Relaxed structures from a DFT study of NHNH adsorbed on Rh(211)

They can include metastable forms and reference structures, such as a clean host or a free molecule. Learned potentials proposed many of the starting structures, and made any amorphous part.

A slab (H2N2Rh72), relaxed in rev-vdW-DF2 with the first 36 atoms held:
76
Lattice="10.4379 0 0 -2.0876 10.227 0 0 0 22.5" pbc="T T F"
Rh 9.394 0.852 6
Rh 7.307 2.557 6
Rh 5.219 4.261 6
Rh 3.131 5.966 6
Rh 1.044 7.67 6
Rh -1.044 9.375 6
Rh 3.479 0 6.778
Rh 1.392 1.704 6.778
Rh -0.696 3.409 6.778
Rh 7.654 5.114 6.778
Rh 5.567 6.818 6.778
Rh 3.479 8.523 6.778
Rh 5.915 0.852 7.556
Rh 3.827 2.557 7.556
Rh 1.74 4.261 7.556
Rh -0.348 5.966 7.556
Rh 8.002 7.67 7.556
Rh 5.915 9.375 7.556
Rh 0 0 8.334
Rh 8.35 1.704 8.334
Rh 6.263 3.409 8.334
Rh 4.175 5.114 8.334
Rh 2.088 6.818 8.334
Rh 0 8.523 8.334
Rh 2.436 0.852 9.112
Rh 0.348 2.557 9.112
Rh 8.698 4.261 9.112
Rh 6.611 5.966 9.112
Rh 4.523 7.67 9.112
Rh 2.436 9.375 9.112
Rh 6.959 0 9.89
Rh 4.871 1.704 9.89
Rh 2.783 3.409 9.89
Rh 0.696 5.114 9.89
Rh -1.392 6.818 9.89
Rh 6.959 8.523 9.89
Rh -1.06 9.355 10.648
Rh 9.389 0.83 10.675
Rh 7.296 2.543 10.652
Rh 5.205 4.244 10.655
Rh 3.12 5.953 10.652
Rh 1.023 7.661 10.675
Rh 1.365 1.672 11.405
Rh 9.72 3.385 11.399
Rh 7.634 5.091 11.398
Rh 5.549 6.793 11.398
Rh 3.46 8.496 11.398
Rh 1.365 10.195 11.405
Rh 5.916 0.854 12.172
Rh 3.834 2.564 12.171
Rh 1.741 4.263 12.172
Rh -0.352 5.954 12.176
Rh 7.995 7.661 12.158
Rh 5.904 9.368 12.176
Rh 8.355 1.686 13.024
Rh 6.275 3.405 13.03
Rh 4.169 5.124 13.03
Rh 2.069 6.819 13.024
Rh 0.035 0.034 13.132
Rh 0.027 8.563 13.132
Rh 2.491 0.92 13.699
Rh 0.342 2.593 13.706
Rh 8.687 4.248 13.697
Rh 6.58 5.928 13.698
Rh 4.513 7.657 13.697
Rh 2.472 9.377 13.706
Rh 4.872 1.685 14.417
Rh 2.764 3.406 14.417
Rh 0.666 5.071 14.418
Rh 8.989 6.729 14.438
Rh 6.882 8.448 14.438
Rh 4.836 10.189 14.417
N -0.786 8.581 15.032
N -1.874 9.469 15.033
H -0.153 8.737 15.829
H -1.847 10.12 15.829

A slab (H2N2Rh72), relaxed in rev-vdW-DF2 with the first 36 atoms held:
76
Lattice="10.4379 0 0 -2.0876 10.227 0 0 0 22.5" pbc="T T F"
Rh 9.394 0.852 6
Rh 7.307 2.557 6
Rh 5.219 4.261 6
Rh 3.131 5.966 6
Rh 1.044 7.67 6
Rh -1.044 9.375 6
Rh 3.479 0 6.778
Rh 1.392 1.704 6.778
Rh -0.696 3.409 6.778
Rh 7.654 5.114 6.778
Rh 5.567 6.818 6.778
Rh 3.479 8.523 6.778
Rh 5.915 0.852 7.556
Rh 3.827 2.557 7.556
Rh 1.74 4.261 7.556
Rh -0.348 5.966 7.556
Rh 8.002 7.67 7.556
Rh 5.915 9.375 7.556
Rh 0 0 8.334
Rh 8.35 1.704 8.334
Rh 6.263 3.409 8.334
Rh 4.175 5.114 8.334
Rh 2.088 6.818 8.334
Rh 0 8.523 8.334
Rh 2.436 0.852 9.112
Rh 0.348 2.557 9.112
Rh 8.698 4.261 9.112
Rh 6.611 5.966 9.112
Rh 4.523 7.67 9.112
Rh 2.436 9.375 9.112
Rh 6.959 0 9.89
Rh 4.871 1.704 9.89
Rh 2.783 3.409 9.89
Rh 0.696 5.114 9.89
Rh -1.392 6.818 9.89
Rh 6.959 8.523 9.89
Rh 9.383 0.839 10.65
Rh 7.292 2.547 10.653
Rh 5.194 4.254 10.688
Rh 3.119 5.951 10.665
Rh 1.042 7.644 10.688
Rh -1.051 9.358 10.653
Rh 1.372 1.679 11.396
Rh 9.721 3.385 11.396
Rh 7.631 5.087 11.393
Rh 5.546 6.791 11.391
Rh 3.457 8.497 11.391
Rh 1.37 10.199 11.393
Rh 5.912 0.855 12.172
Rh 3.814 2.55 12.174
Rh 1.726 4.245 12.168
Rh -0.352 5.951 12.174
Rh 8.006 7.668 12.172
Rh 5.925 9.387 12.165
Rh 8.344 1.713 13.031
Rh 6.235 3.414 13.034
Rh 0.01 8.496 13.034
Rh -2.078 10.223 13.03
Rh 4.184 5.119 13.192
Rh 2.091 6.827 13.192
Rh 2.415 0.819 13.69
Rh 0.303 2.503 13.684
Rh 8.669 4.233 13.689
Rh 6.641 5.962 13.701
Rh 4.61 7.776 13.677
Rh 2.426 9.404 13.701
Rh 6.934 0.017 14.415
Rh 4.827 1.663 14.413
Rh 9.014 6.766 14.413
Rh 6.979 8.502 14.415
Rh 2.745 3.276 14.471
Rh 0.573 5.05 14.471
N 3.145 5.983 14.769
N 2.364 5.027 15.446
H 3.641 6.591 15.448
H 2.449 5.13 16.466
